Relaxed crystal structures

Bi2MgTe4 (R-3m), relaxed in r2SCAN:
{"group": "R-3m", "cell": {"a": 4.369, "c": 42.869}, "sites": [["Bi", "6c", 0, 0, 0.4206], ["Mg", "3a", 0, 0, 0], ["Te", "6c", 0, 0, 0.1272], ["Te", "6c", 0, 0, 0.2955]]}

MgSb2Te4 (R-3m), relaxed in r2SCAN:
{"group": "R-3m", "cell": {"a": 4.3, "c": 42.29}, "sites": [["Mg", "3a", 0, 0, 0], ["Sb", "6c", 0, 0, 0.4207], ["Te", "6c", 0, 0, 0.1266], ["Te", "6c", 0, 0, 0.2944]]}

Tl2MgCl4 (I4/mmm), relaxed in r2SCAN:
{"group": "I4/mmm", "cell": {"a": 4.947, "c": 15.95}, "sites": [["Tl", "4e", 0, 0, 0.3561], ["Mg", "2a", 0, 0, 0], ["Cl", "4c", 0, 0.5, 0], ["Cl", "4e", 0, 0, 0.157]]}

Tl2MgCl4 (Cmce), relaxed in r2SCAN:
{"group": "Cmce", "cell": {"a": 6.986, "b": 15.912, "c": 7.05}, "sites": [["Mg", "4a", 0, 0, 0], ["Tl", "8f", 0, 0.3565, 0.0161], ["Cl", "8e", 0.25, 0.007, 0.25], ["Cl", "8f", 0, 0.1568, 0.9776]]}
